Relaxed structures from a DFT study of the etch step (*O)3Si(OH) + H2O(g) + H2O(g) → (*O)2Si(OH)2 + *OH + H2O(g) (H2O breaking the Si-O back bond, with a second H2O as the proton's relay) on amorphous SiO2 with 4.1 OH per nm²

They can include metastable forms and reference structures, such as a clean host or a free molecule. Learned potentials proposed many of the starting structures, and made any amorphous part.

A slab (H16O62Si29), relaxed in r2SCAN+rVV10 with the first 34 atoms held:
107
Lattice="12.0481 0 0 -0.1842 12.0409 0 0 0 25" pbc="T T F"
H 6.495 8.504 6
H 1.397 2.37 6.221
H 5.891 4.253 6.189
H 11.44 11.547 6.235
O 0.269 11.591 6.618
O 0.771 2.226 6.933
O 8.161 3.645 7.092
H 10.633 4.226 7.212
Si 6.606 3.958 7.436
Si 6.571 8.685 7.449
Si 0.771 0.764 7.654
O 7.192 10.182 7.744
H 2.94 4.14 7.884
Si 9.444 3.98 8.027
O 5.941 2.668 8.148
O 7.549 7.546 8.092
O 5.076 8.57 8.086
O 2.237 0.405 8.21
O 6.488 5.182 8.481
O 9.145 0.083 8.704
O 11.695 0.874 8.784
O 9.067 5.368 8.81
O 3.884 10.753 8.875
O 9.703 2.679 8.951
Si 7.654 6.183 8.968
Si 7.948 10.878 9.001
Si 3.326 0.06 9.347
Si 10.2 1.178 9.301
Si 4.285 9.267 9.312
O 8.806 9.659 9.647
O 2.968 8.441 9.835
O 6.863 11.426 10.101
O 5.329 9.28 10.562
O 2.308 11.819 10.685
Si 3.025 4.294 9.328
O 3.023 5.889 9.454
O 4.468 1.166 9.663
Si 5.37 2.513 9.669
O 4.392 3.748 9.99
O 1.821 3.578 10.153
O 7.321 6.417 10.536
Si 2.856 7.017 10.568
O 6.531 2.617 10.807
O 10.353 1.093 10.901
Si 9.195 9.472 11.218
O 1.412 6.764 11.265
O 11.739 3.265 11.537
O 10.678 9.998 11.513
O 4.135 7.03 11.577
Si 1.301 3.31 11.662
O 9.003 7.957 11.71
Si 7.11 11.494 11.705
O 9.045 3.187 11.756
Si 10.45 2.365 11.91
Si 4.966 8.4 11.911
O 7.972 0.864 12.034
Si 7.617 2.437 12.004
Si 7.66 7.078 11.967
Si 2.002 0.267 12.141
O 8.17 10.356 12.102
O 1.968 1.916 12.244
O 0.326 11.785 12.378
O 6.41 7.994 12.489
O 1.705 4.56 12.646
Si 1.187 6.116 12.74
O 5.863 11.34 12.725
O 3.978 9.263 12.85
Si 11.409 10.579 12.832
O 7.947 6.046 13.169
O 11.726 6.123 13.338
O 2.765 11.627 13.272
O 10.714 1.848 13.404
O 0.217 9.325 13.388
O 7.139 2.77 13.512
O 1.97 7.183 13.694
O 10.342 11.238 13.88
H 2.971 2.388 14.031
Si 3.372 10.272 13.959
Si 1.168 8.447 14.373
Si 5.953 11.298 14.377
Si 10.319 0.715 14.493
H 8.029 10.471 14.563
Si 8.26 6.454 14.728
O 9.728 7.17 14.748
O 8.754 0.965 14.826
Si 11.213 6.562 14.843
O 6.211 0.761 14.937
Si 7.392 1.873 14.873
O 2.287 9.49 14.881
O 7.132 10.294 14.871
O 4.569 10.703 14.937
O 3.09 2.603 14.965
H 7.058 8.336 15.139
H 3.8 2.031 15.277
O 7.135 7.397 15.367
O 0.168 7.721 15.424
O 8.374 5.1 15.626
H 1.618 2.955 15.749
O 11.276 0.839 15.773
H 11.813 4.566 15.845
O 11.127 5.268 15.811
H 11.756 1.674 15.932
H 9.291 4.925 15.905
H 7.541 3.72 16.068
O 7.268 2.785 16.173
O 0.749 3.15 16.181
H 0.947 3.2 17.122

A slab (H16O62Si29), relaxed in r2SCAN+rVV10 with the first 34 atoms held:
107
Lattice="12.0481 0 0 -0.1842 12.0409 0 0 0 25" pbc="T T F"
H 6.495 8.504 6
H 1.397 2.37 6.221
H 5.891 4.253 6.189
H 11.44 11.547 6.235
O 0.269 11.591 6.618
O 0.771 2.226 6.933
O 8.161 3.645 7.092
H 10.633 4.226 7.212
Si 6.606 3.958 7.436
Si 6.571 8.685 7.449
Si 0.771 0.764 7.654
O 7.192 10.182 7.744
H 2.94 4.14 7.884
Si 9.444 3.98 8.027
O 5.941 2.668 8.148
O 7.549 7.546 8.092
O 5.076 8.57 8.086
O 2.237 0.405 8.21
O 6.488 5.182 8.481
O 9.145 0.083 8.704
O 11.695 0.874 8.784
O 9.067 5.368 8.81
O 3.884 10.753 8.875
O 9.703 2.679 8.951
Si 7.654 6.183 8.968
Si 7.948 10.878 9.001
Si 3.326 0.06 9.347
Si 10.2 1.178 9.301
Si 4.285 9.267 9.312
O 8.806 9.659 9.647
O 2.968 8.441 9.835
O 6.863 11.426 10.101
O 5.329 9.28 10.562
O 2.308 11.819 10.685
Si 3.012 4.287 9.332
O 3.004 5.883 9.464
O 4.471 1.164 9.664
Si 5.367 2.515 9.668
O 4.387 3.747 9.988
O 1.813 3.563 10.156
O 7.321 6.42 10.535
Si 2.85 7.019 10.57
O 6.533 2.62 10.805
O 10.357 1.098 10.901
Si 9.193 9.47 11.216
O 1.406 6.799 11.272
O 10.678 10.001 11.499
O 11.748 3.262 11.576
O 4.137 7.028 11.572
Si 1.315 3.311 11.682
O 9 7.959 11.715
Si 7.108 11.494 11.703
O 9.049 3.184 11.771
Si 10.456 2.363 11.917
Si 4.964 8.397 11.911
O 7.976 0.863 12.028
Si 7.617 2.436 12.001
Si 7.658 7.075 11.969
Si 2.006 0.275 12.14
O 8.172 10.358 12.106
O 1.983 1.914 12.242
O 0.326 11.792 12.378
O 6.41 7.992 12.494
O 1.734 4.585 12.619
Si 1.19 6.123 12.738
O 5.863 11.343 12.726
Si 11.427 10.568 12.811
O 3.978 9.261 12.852
O 7.948 6.033 13.16
O 11.727 6.139 13.329
O 2.764 11.622 13.268
O 10.695 1.811 13.407
O 0.24 9.319 13.356
O 7.13 2.753 13.512
O 1.977 7.178 13.705
O 10.359 11.207 13.882
Si 3.364 10.269 13.958
H 3.394 2.187 14.119
Si 1.17 8.442 14.366
H 7.979 10.371 14.432
Si 5.94 11.288 14.378
Si 10.266 0.677 14.458
Si 8.275 6.41 14.724
O 9.722 7.166 14.742
O 8.714 0.913 14.816
Si 11.214 6.563 14.84
O 6.186 0.751 14.949
Si 7.369 1.858 14.871
O 2.276 9.497 14.882
O 7.12 10.28 14.861
O 4.559 10.693 14.941
O 3.399 2.499 15.03
H 7.015 8.244 15.161
H 4.137 2.042 15.449
H 1.709 3.128 15.401
O 0.75 3.293 15.355
O 7.131 7.313 15.394
O 0.148 7.748 15.413
H 0.322 2.454 15.58
O 8.436 5.042 15.59
H 11.851 4.551 15.699
O 11.222 0.939 15.752
O 11.165 5.271 15.803
H 9.365 4.894 15.86
H 7.588 3.691 16.072
O 7.285 2.763 16.177
H 11.022 0.508 16.585

A slab (H16O62Si29), relaxed in r2SCAN+rVV10 with the first 34 atoms held:
107
Lattice="12.0481 0 0 -0.1842 12.0409 0 0 0 25" pbc="T T F"
H 6.495 8.504 6
H 1.397 2.37 6.221
H 5.891 4.253 6.189
H 11.44 11.547 6.235
O 0.269 11.591 6.618
O 0.771 2.226 6.933
O 8.161 3.645 7.092
H 10.633 4.226 7.212
Si 6.606 3.958 7.436
Si 6.571 8.685 7.449
Si 0.771 0.764 7.654
O 7.192 10.182 7.744
H 2.94 4.14 7.884
Si 9.444 3.98 8.027
O 5.941 2.668 8.148
O 7.549 7.546 8.092
O 5.076 8.57 8.086
O 2.237 0.405 8.21
O 6.488 5.182 8.481
O 9.145 0.083 8.704
O 11.695 0.874 8.784
O 9.067 5.368 8.81
O 3.884 10.753 8.875
O 9.703 2.679 8.951
Si 7.654 6.183 8.968
Si 7.948 10.878 9.001
Si 3.326 0.06 9.347
Si 10.2 1.178 9.301
Si 4.285 9.267 9.312
O 8.806 9.659 9.647
O 2.968 8.441 9.835
O 6.863 11.426 10.101
O 5.329 9.28 10.562
O 2.308 11.819 10.685
Si 3.017 4.293 9.33
O 3.013 5.888 9.461
O 4.469 1.165 9.663
Si 5.367 2.514 9.668
O 4.386 3.746 9.99
O 1.813 3.574 10.152
O 7.32 6.42 10.535
Si 2.854 7.019 10.574
O 6.533 2.622 10.802
O 10.35 1.091 10.902
Si 9.196 9.472 11.216
O 1.416 6.776 11.283
O 10.682 9.997 11.501
O 11.741 3.254 11.561
O 4.14 7.031 11.576
Si 1.306 3.31 11.669
O 9.001 7.959 11.713
Si 7.109 11.494 11.704
O 9.048 3.182 11.766
Si 10.451 2.355 11.92
Si 4.966 8.401 11.912
O 7.965 0.866 12.04
Si 7.614 2.441 12.001
Si 7.659 7.079 11.967
Si 2.006 0.273 12.14
O 8.177 10.362 12.102
O 1.979 1.917 12.239
O 0.328 11.792 12.373
O 6.411 7.996 12.494
O 1.712 4.566 12.638
O 5.864 11.332 12.725
Si 1.195 6.117 12.757
Si 11.421 10.576 12.815
O 3.977 9.265 12.851
O 7.946 6.039 13.162
O 11.729 6.147 13.34
O 2.768 11.631 13.27
O 10.702 1.823 13.415
O 0.235 9.327 13.367
O 7.126 2.779 13.505
O 1.98 7.186 13.71
O 10.353 11.225 13.872
H 3.213 2.335 13.953
Si 3.371 10.276 13.959
Si 1.173 8.454 14.369
Si 5.948 11.297 14.377
Si 10.281 0.685 14.484
H 8.021 10.449 14.552
Si 8.268 6.429 14.722
O 9.72 7.173 14.741
O 8.727 0.971 14.825
O 3.436 2.683 14.822
Si 11.212 6.583 14.844
O 6.189 0.767 14.927
Si 7.365 1.883 14.864
O 2.286 9.501 14.884
O 7.127 10.298 14.88
O 4.567 10.7 14.939
H 4.055 2.053 15.206
H 7.034 8.278 15.157
O 7.129 7.343 15.384
O 0.161 7.751 15.422
H 2.214 3.77 15.52
O 8.416 5.065 15.599
O 11.217 0.75 15.797
O 11.155 5.291 15.82
O 1.617 4.456 15.886
H -0.029 4.823 15.921
H 9.333 4.907 15.889
H 7.547 3.715 16.068
O 7.251 2.787 16.171
H 11.109 1.471 16.42
H 2.182 5.024 16.417

A slab (H16O62Si29), relaxed in r2SCAN+rVV10 with the first 34 atoms held:
107
Lattice="12.0481 0 0 -0.1842 12.0409 0 0 0 25" pbc="T T F"
H 6.495 8.504 6
H 1.397 2.37 6.221
H 5.891 4.253 6.189
H 11.44 11.547 6.235
O 0.269 11.591 6.618
O 0.771 2.226 6.933
O 8.161 3.645 7.092
H 10.633 4.226 7.212
Si 6.606 3.958 7.436
Si 6.571 8.685 7.449
Si 0.771 0.764 7.654
O 7.192 10.182 7.744
H 2.94 4.14 7.884
Si 9.444 3.98 8.027
O 5.941 2.668 8.148
O 7.549 7.546 8.092
O 5.076 8.57 8.086
O 2.237 0.405 8.21
O 6.488 5.182 8.481
O 9.145 0.083 8.704
O 11.695 0.874 8.784
O 9.067 5.368 8.81
O 3.884 10.753 8.875
O 9.703 2.679 8.951
Si 7.654 6.183 8.968
Si 7.948 10.878 9.001
Si 3.326 0.06 9.347
Si 10.2 1.178 9.301
Si 4.285 9.267 9.312
O 8.806 9.659 9.647
O 2.968 8.441 9.835
O 6.863 11.426 10.101
O 5.329 9.28 10.562
O 2.308 11.819 10.685
Si 3.021 4.299 9.33
O 3.025 5.895 9.455
O 4.47 1.164 9.659
Si 5.364 2.513 9.664
O 4.391 3.748 9.989
O 1.817 3.597 10.158
O 7.316 6.419 10.534
Si 2.849 7.019 10.571
O 6.536 2.606 10.794
O 10.348 1.097 10.902
Si 9.195 9.471 11.217
O 1.404 6.773 11.266
O 11.736 3.279 11.535
O 10.674 10.006 11.514
O 4.131 7.03 11.578
Si 1.304 3.32 11.672
O 8.998 7.957 11.713
Si 7.107 11.49 11.702
O 9.043 3.184 11.755
Si 10.457 2.373 11.904
Si 4.96 8.399 11.911
Si 7.616 2.434 11.989
Si 7.655 7.076 11.964
Si 2.007 0.286 12.141
O 7.966 0.857 12.061
O 8.17 10.354 12.104
O 1.957 1.922 12.222
O 0.326 11.802 12.375
O 6.405 7.989 12.496
O 1.694 4.579 12.648
Si 1.171 6.129 12.747
O 5.857 11.321 12.715
Si 11.411 10.599 12.825
O 3.977 9.264 12.852
O 7.94 6.028 13.155
O 2.762 11.626 13.269
O 10.717 1.855 13.401
O 11.714 6.157 13.351
O 0.216 9.353 13.392
O 7.123 2.78 13.493
O 1.96 7.204 13.69
O 10.335 11.264 13.873
Si 3.367 10.278 13.957
Si 1.162 8.464 14.372
Si 5.955 11.278 14.362
Si 10.32 0.732 14.488
H 8.02 10.403 14.465
Si 8.288 6.394 14.714
O 9.711 7.179 14.736
Si 7.38 1.887 14.848
O 7.144 10.274 14.85
O 6.244 0.741 14.916
O 8.789 1.079 14.897
Si 11.21 6.583 14.867
O 2.29 9.498 14.888
O 4.577 10.689 14.936
H 7.102 8.294 15.124
O 7.138 7.352 15.359
O 0.158 7.758 15.428
O 8.507 5.086 15.613
O 11.299 0.784 15.769
H 7.923 4.306 15.781
H 5.519 6.719 15.785
H 4.18 3.225 15.931
O 11.26 5.315 15.863
H 10.373 4.963 16.042
O 4.659 6.292 15.964
O 7.233 2.878 16.111
H 11.301 1.572 16.317
H 6.279 3.159 16.314
H 4.731 4.639 16.289
O 4.82 3.674 16.49
H 4.247 6.816 16.656

A slab (H14O61Si29), relaxed in r2SCAN+rVV10 with the first 34 atoms held:
104
Lattice="12.0481 0 0 -0.1842 12.0409 0 0 0 25" pbc="T T F"
H 6.495 8.504 6
H 1.397 2.37 6.221
H 5.891 4.253 6.189
H 11.44 11.547 6.235
O 0.269 11.591 6.618
O 0.771 2.226 6.933
O 8.161 3.645 7.092
H 10.633 4.226 7.212
Si 6.606 3.958 7.436
Si 6.571 8.685 7.449
Si 0.771 0.764 7.654
O 7.192 10.182 7.744
H 2.94 4.14 7.884
Si 9.444 3.98 8.027
O 5.941 2.668 8.148
O 7.549 7.546 8.092
O 5.076 8.57 8.086
O 2.237 0.405 8.21
O 6.488 5.182 8.481
O 9.145 0.083 8.704
O 11.695 0.874 8.784
O 9.067 5.368 8.81
O 3.884 10.753 8.875
O 9.703 2.679 8.951
Si 7.654 6.183 8.968
Si 7.948 10.878 9.001
Si 3.326 0.06 9.347
Si 10.2 1.178 9.301
Si 4.285 9.267 9.312
O 8.806 9.659 9.647
O 2.968 8.441 9.835
O 6.863 11.426 10.101
O 5.329 9.28 10.562
O 2.308 11.819 10.685
Si 2.957 4.267 9.35
O 2.975 5.866 9.488
Si 5.35 2.513 9.645
O 4.48 1.149 9.658
O 4.329 3.706 10.001
O 1.728 3.579 10.182
O 7.353 6.428 10.545
Si 2.858 7.019 10.582
O 6.606 2.64 10.655
O 10.27 1.047 10.903
Si 9.252 9.502 11.203
O 1.441 6.793 11.336
O 10.791 9.894 11.423
O 4.155 7.034 11.57
Si 1.273 3.253 11.716
O 9.007 8.008 11.739
Si 7.141 11.52 11.712
O 11.709 3.095 11.753
O 9.031 3.142 11.904
Si 4.978 8.406 11.907
Si 10.377 2.212 12.032
Si 7.526 2.51 11.978
Si 7.683 7.106 11.97
Si 2.042 0.271 12.149
O 8.318 10.487 12.075
O 7.822 0.934 12.161
O 2.012 1.896 12.241
O 0.361 11.761 12.317
O 6.42 8.003 12.491
O 1.678 4.529 12.662
Si 11.617 10.415 12.706
O 5.914 11.237 12.737
Si 1.217 6.087 12.781
O 4.017 9.236 12.899
O 0.567 9.211 13.116
O 7.977 6.097 13.195
O 6.713 3.053 13.253
O 2.793 11.606 13.271
O 11.75 6.155 13.368
O 10.473 1.511 13.473
O 2.061 7.052 13.803
O 10.649 10.889 13.92
Si 3.436 10.293 13.978
Si 1.304 8.413 14.328
Si 5.997 11.446 14.37
Si 10.734 0.351 14.567
O 6.247 0.945 14.785
Si 6.665 2.508 14.793
Si 8.235 6.517 14.757
Si 11.295 6.578 14.894
O 9.758 7.02 14.906
O 2.38 9.47 14.913
O 4.637 10.777 14.937
H 7.416 9.755 14.976
O 7.301 10.722 15.015
H 6.408 7.713 15.206
O 7.36 7.842 15.181
O 0.071 0.784 15.296
O 0.164 7.866 15.344
O 8.136 2.692 15.463
H 8.633 11.701 15.498
O 9.508 0.345 15.634
H 8.679 1.89 15.624
O 5.555 3.331 15.623
H 8.245 4.445 15.719
O 7.811 5.321 15.744
H 5.86 4.19 15.932
O 11.428 5.332 15.915
H 0.193 4.829 15.972
H 0.31 0.332 16.107

A slab (H14O61Si29), relaxed in r2SCAN+rVV10 with the first 34 atoms held:
104
Lattice="12.0481 0 0 -0.1842 12.0409 0 0 0 25" pbc="T T F"
H 6.495 8.504 6
H 1.397 2.37 6.221
H 5.891 4.253 6.189
H 11.44 11.547 6.235
O 0.269 11.591 6.618
O 0.771 2.226 6.933
O 8.161 3.645 7.092
H 10.633 4.226 7.212
Si 6.606 3.958 7.436
Si 6.571 8.685 7.449
Si 0.771 0.764 7.654
O 7.192 10.182 7.744
H 2.94 4.14 7.884
Si 9.444 3.98 8.027
O 5.941 2.668 8.148
O 7.549 7.546 8.092
O 5.076 8.57 8.086
O 2.237 0.405 8.21
O 6.488 5.182 8.481
O 9.145 0.083 8.704
O 11.695 0.874 8.784
O 9.067 5.368 8.81
O 3.884 10.753 8.875
O 9.703 2.679 8.951
Si 7.654 6.183 8.968
Si 7.948 10.878 9.001
Si 3.326 0.06 9.347
Si 10.2 1.178 9.301
Si 4.285 9.267 9.312
O 8.806 9.659 9.647
O 2.968 8.441 9.835
O 6.863 11.426 10.101
O 5.329 9.28 10.562
O 2.308 11.819 10.685
Si 2.959 4.267 9.35
O 2.968 5.866 9.492
Si 5.349 2.514 9.644
O 4.478 1.151 9.659
O 4.333 3.71 10.001
O 1.735 3.568 10.178
O 7.351 6.427 10.545
O 6.608 2.636 10.65
Si 2.854 7.02 10.585
O 10.271 1.051 10.904
Si 9.248 9.501 11.204
O 1.441 6.794 11.346
O 10.786 9.891 11.432
O 4.155 7.034 11.569
O 11.711 3.105 11.744
Si 1.276 3.253 11.714
O 9.002 8.007 11.741
Si 7.14 11.523 11.711
O 9.029 3.15 11.894
Si 4.974 8.407 11.908
Si 10.378 2.223 12.026
Si 7.528 2.512 11.972
Si 7.679 7.105 11.971
Si 2.038 0.266 12.149
O 8.313 10.486 12.076
O 7.824 0.937 12.162
O 2.004 1.893 12.25
O 0.356 11.76 12.308
O 6.415 8.001 12.493
O 1.689 4.526 12.658
Si 11.613 10.418 12.712
O 5.91 11.24 12.733
Si 1.219 6.08 12.79
O 4.015 9.239 12.897
O 0.564 9.217 13.126
O 6.712 3.062 13.242
O 7.975 6.095 13.195
O 2.788 11.602 13.272
O 11.742 6.142 13.359
O 10.474 1.542 13.476
O 2.049 7.053 13.813
O 10.644 10.904 13.921
Si 3.431 10.291 13.982
Si 1.3 8.418 14.337
Si 5.986 11.456 14.364
Si 10.736 0.362 14.562
O 6.214 0.959 14.772
Si 6.628 2.52 14.78
Si 8.233 6.517 14.755
Si 11.308 6.574 14.879
O 9.764 6.996 14.916
O 2.385 9.462 14.92
O 4.638 10.773 14.936
H 7.427 9.787 14.973
O 7.3 10.752 15.014
H 6.417 7.739 15.163
O 7.372 7.851 15.174
O 0.097 0.642 15.312
O 0.146 7.877 15.345
H 0.356 1.546 15.496
O 8.082 2.706 15.489
H 8.62 11.744 15.488
O 9.489 0.398 15.604
H 8.646 1.908 15.606
O 5.498 3.349 15.578
H 8.19 4.43 15.698
O 7.805 5.329 15.751
O 11.612 5.284 15.815
H 5.783 4.214 15.889
H 11.577 5.392 16.767

A slab (H14O61Si29), relaxed in r2SCAN+rVV10 with the first 34 atoms held:
104
Lattice="12.0481 0 0 -0.1842 12.0409 0 0 0 25" pbc="T T F"
H 6.495 8.504 6
H 1.397 2.37 6.221
H 5.891 4.253 6.189
H 11.44 11.547 6.235
O 0.269 11.591 6.618
O 0.771 2.226 6.933
O 8.161 3.645 7.092
H 10.633 4.226 7.212
Si 6.606 3.958 7.436
Si 6.571 8.685 7.449
Si 0.771 0.764 7.654
O 7.192 10.182 7.744
H 2.94 4.14 7.884
Si 9.444 3.98 8.027
O 5.941 2.668 8.148
O 7.549 7.546 8.092
O 5.076 8.57 8.086
O 2.237 0.405 8.21
O 6.488 5.182 8.481
O 9.145 0.083 8.704
O 11.695 0.874 8.784
O 9.067 5.368 8.81
O 3.884 10.753 8.875
O 9.703 2.679 8.951
Si 7.654 6.183 8.968
Si 7.948 10.878 9.001
Si 3.326 0.06 9.347
Si 10.2 1.178 9.301
Si 4.285 9.267 9.312
O 8.806 9.659 9.647
O 2.968 8.441 9.835
O 6.863 11.426 10.101
O 5.329 9.28 10.562
O 2.308 11.819 10.685
Si 2.961 4.273 9.351
O 2.982 5.87 9.493
Si 5.349 2.512 9.643
O 4.478 1.151 9.658
O 4.33 3.706 10.004
O 1.731 3.591 10.188
O 7.346 6.421 10.546
O 6.607 2.637 10.65
Si 2.868 7.023 10.59
O 10.28 1.058 10.905
Si 9.253 9.496 11.203
O 1.453 6.789 11.352
O 10.793 9.889 11.432
O 4.166 7.037 11.574
Si 1.275 3.263 11.72
O 9.005 7.998 11.726
Si 7.141 11.511 11.712
O 11.71 3.121 11.754
O 9.025 3.148 11.898
Si 4.982 8.416 11.917
Si 10.38 2.231 12.026
Si 7.527 2.501 11.97
Si 7.674 7.108 11.97
Si 2.041 0.273 12.147
O 8.332 10.494 12.07
O 7.821 0.93 12.157
O 2.007 1.901 12.24
O 0.362 11.76 12.323
O 6.431 8.026 12.488
O 1.698 4.529 12.679
Si 11.612 10.418 12.715
O 5.915 11.211 12.726
Si 1.242 6.09 12.802
O 3.992 9.249 12.876
O 0.56 9.209 13.126
O 6.707 3.051 13.241
O 7.961 6.102 13.203
O 2.797 11.624 13.272
O 11.781 6.149 13.41
O 10.48 1.549 13.476
O 2.085 7.066 13.812
O 10.645 10.903 13.927
Si 3.445 10.306 13.971
Si 1.334 8.434 14.328
Si 6.016 11.388 14.368
Si 10.686 0.366 14.557
Si 8.292 6.582 14.733
O 9.765 7.284 14.725
O 6.251 0.9 14.751
Si 6.53 2.483 14.762
H 4.815 3.891 14.884
Si 11.252 6.713 14.857
O 2.383 9.503 14.915
O 4.639 10.767 14.934
O 7.237 10.533 14.987
H 7.233 8.54 15.169
H 8.037 11.048 15.227
O -0.004 0.785 15.35
O 7.204 7.585 15.345
O 5.322 3.307 15.45
O 0.207 7.896 15.366
O 9.374 0.287 15.514
O 7.908 2.617 15.614
H 8.907 1.136 15.675
H 8.174 3.557 15.702
O 8.402 5.246 15.675
O 11.154 5.516 15.964
H 0.279 0.235 16.083
H 9.254 5.222 16.14
H 11.924 4.995 16.199

A slab (H14O61Si29), relaxed in r2SCAN+rVV10 with the first 34 atoms held:
104
Lattice="12.0481 0 0 -0.1842 12.0409 0 0 0 25" pbc="T T F"
H 6.495 8.504 6
H 1.397 2.37 6.221
H 5.891 4.253 6.189
H 11.44 11.547 6.235
O 0.269 11.591 6.618
O 0.771 2.226 6.933
O 8.161 3.645 7.092
H 10.633 4.226 7.212
Si 6.606 3.958 7.436
Si 6.571 8.685 7.449
Si 0.771 0.764 7.654
O 7.192 10.182 7.744
H 2.94 4.14 7.884
Si 9.444 3.98 8.027
O 5.941 2.668 8.148
O 7.549 7.546 8.092
O 5.076 8.57 8.086
O 2.237 0.405 8.21
O 6.488 5.182 8.481
O 9.145 0.083 8.704
O 11.695 0.874 8.784
O 9.067 5.368 8.81
O 3.884 10.753 8.875
O 9.703 2.679 8.951
Si 7.654 6.183 8.968
Si 7.948 10.878 9.001
Si 3.326 0.06 9.347
Si 10.2 1.178 9.301
Si 4.285 9.267 9.312
O 8.806 9.659 9.647
O 2.968 8.441 9.835
O 6.863 11.426 10.101
O 5.329 9.28 10.562
O 2.308 11.819 10.685
Si 2.96 4.27 9.351
O 2.983 5.868 9.492
Si 5.35 2.513 9.644
O 4.48 1.15 9.659
O 4.33 3.706 10.004
O 1.732 3.581 10.186
O 7.355 6.429 10.545
Si 2.867 7.021 10.588
O 6.602 2.644 10.662
O 10.275 1.047 10.903
Si 9.255 9.5 11.201
O 1.452 6.784 11.343
O 10.797 9.89 11.408
O 4.166 7.037 11.572
Si 1.279 3.252 11.72
O 9.014 8.006 11.737
Si 7.139 11.512 11.712
O 11.716 3.095 11.759
O 9.038 3.139 11.905
Si 4.984 8.414 11.916
Si 10.385 2.209 12.034
Si 7.537 2.502 11.971
Si 7.683 7.114 11.97
Si 2.04 0.266 12.148
O 8.33 10.495 12.071
O 7.822 0.93 12.158
O 2.018 1.894 12.246
O 0.357 11.76 12.31
O 6.436 8.031 12.48
O 1.696 4.522 12.672
Si 11.625 10.403 12.691
O 5.908 11.232 12.73
Si 1.22 6.079 12.787
O 4.002 9.244 12.886
O 0.581 9.201 13.092
O 7.965 6.107 13.197
O 6.74 3.052 13.263
O 2.783 11.608 13.277
O 11.751 6.144 13.366
O 10.477 1.51 13.477
O 2.059 7.042 13.815
O 10.656 10.863 13.91
Si 3.431 10.29 13.979
Si 1.302 8.412 14.32
Si 6 11.412 14.37
Si 10.72 0.324 14.548
O 6.233 0.931 14.768
Si 6.645 2.484 14.785
Si 8.2 6.535 14.764
Si 11.297 6.568 14.894
O 9.751 6.952 14.914
O 2.365 9.475 14.911
O 4.624 10.784 14.935
O 7.234 10.575 14.985
H 4.772 3.653 15.139
H 7.312 8.641 15.09
H 8.042 11.084 15.224
O 0.052 0.733 15.305
O 7.223 7.694 15.285
O 0.148 7.877 15.327
O 9.435 0.228 15.541
O 8.063 2.544 15.581
O 5.584 3.417 15.593
H 8.985 1.086 15.712
H 8.387 3.455 15.718
O 7.924 5.225 15.699
O 11.494 5.34 15.929
H 0.338 0.185 16.037
H 7.012 5.099 15.989
H 0.327 5.058 16.175

A slab (H14O61Si29), relaxed in r2SCAN+rVV10 with the first 34 atoms held:
104
Lattice="12.0481 0 0 -0.1842 12.0409 0 0 0 25" pbc="T T F"
H 6.495 8.504 6
H 1.397 2.37 6.221
H 5.891 4.253 6.189
H 11.44 11.547 6.235
O 0.269 11.591 6.618
O 0.771 2.226 6.933
O 8.161 3.645 7.092
H 10.633 4.226 7.212
Si 6.606 3.958 7.436
Si 6.571 8.685 7.449
Si 0.771 0.764 7.654
O 7.192 10.182 7.744
H 2.94 4.14 7.884
Si 9.444 3.98 8.027
O 5.941 2.668 8.148
O 7.549 7.546 8.092
O 5.076 8.57 8.086
O 2.237 0.405 8.21
O 6.488 5.182 8.481
O 9.145 0.083 8.704
O 11.695 0.874 8.784
O 9.067 5.368 8.81
O 3.884 10.753 8.875
O 9.703 2.679 8.951
Si 7.654 6.183 8.968
Si 7.948 10.878 9.001
Si 3.326 0.06 9.347
Si 10.2 1.178 9.301
Si 4.285 9.267 9.312
O 8.806 9.659 9.647
O 2.968 8.441 9.835
O 6.863 11.426 10.101
O 5.329 9.28 10.562
O 2.308 11.819 10.685
Si 2.958 4.273 9.35
O 2.985 5.871 9.49
Si 5.347 2.513 9.643
O 4.479 1.149 9.658
O 4.326 3.704 10.002
O 1.724 3.595 10.186
O 7.349 6.422 10.547
Si 2.871 7.022 10.587
O 6.601 2.64 10.656
O 10.274 1.057 10.905
Si 9.255 9.496 11.201
O 1.457 6.79 11.347
O 10.795 9.888 11.425
O 4.168 7.038 11.571
Si 1.27 3.265 11.718
O 9.006 8 11.728
Si 7.143 11.51 11.711
O 11.703 3.118 11.754
O 9.018 3.147 11.906
Si 4.984 8.414 11.917
Si 10.373 2.229 12.026
Si 7.519 2.5 11.977
Si 7.676 7.107 11.971
Si 2.04 0.276 12.145
O 8.338 10.497 12.07
O 7.818 0.929 12.156
O 2.001 1.902 12.236
O 0.359 11.765 12.32
O 6.433 8.026 12.49
O 1.683 4.53 12.678
Si 11.617 10.417 12.706
O 5.92 11.203 12.728
Si 1.243 6.093 12.796
O 3.995 9.25 12.877
O 0.569 9.212 13.114
O 7.971 6.102 13.203
O 6.702 3.036 13.256
O 2.793 11.626 13.273
O 11.775 6.162 13.392
O 10.472 1.544 13.477
O 2.081 7.068 13.809
O 10.65 10.894 13.923
Si 3.442 10.307 13.968
Si 1.334 8.435 14.322
Si 6.022 11.369 14.368
Si 10.681 0.356 14.55
Si 8.295 6.568 14.736
O 9.763 7.285 14.741
O 6.288 0.876 14.767
Si 6.536 2.466 14.768
Si 11.254 6.716 14.842
O 2.38 9.505 14.914
O 4.634 10.77 14.935
O 7.228 10.494 14.991
H 7.213 8.506 15.18
H 8.036 11.001 15.221
O 12.032 0.78 15.354
O 5.291 3.296 15.38
O 7.2 7.553 15.366
O 0.198 7.906 15.356
O 9.367 0.265 15.505
O 7.911 2.626 15.63
H 8.905 1.113 15.673
H 8.184 3.568 15.684
O 8.433 5.23 15.674
O 11.186 5.498 15.933
H 0.296 0.191 16.044
H 11.886 4.842 15.961
H 9.319 5.189 16.073
H 5.175 3.294 16.331
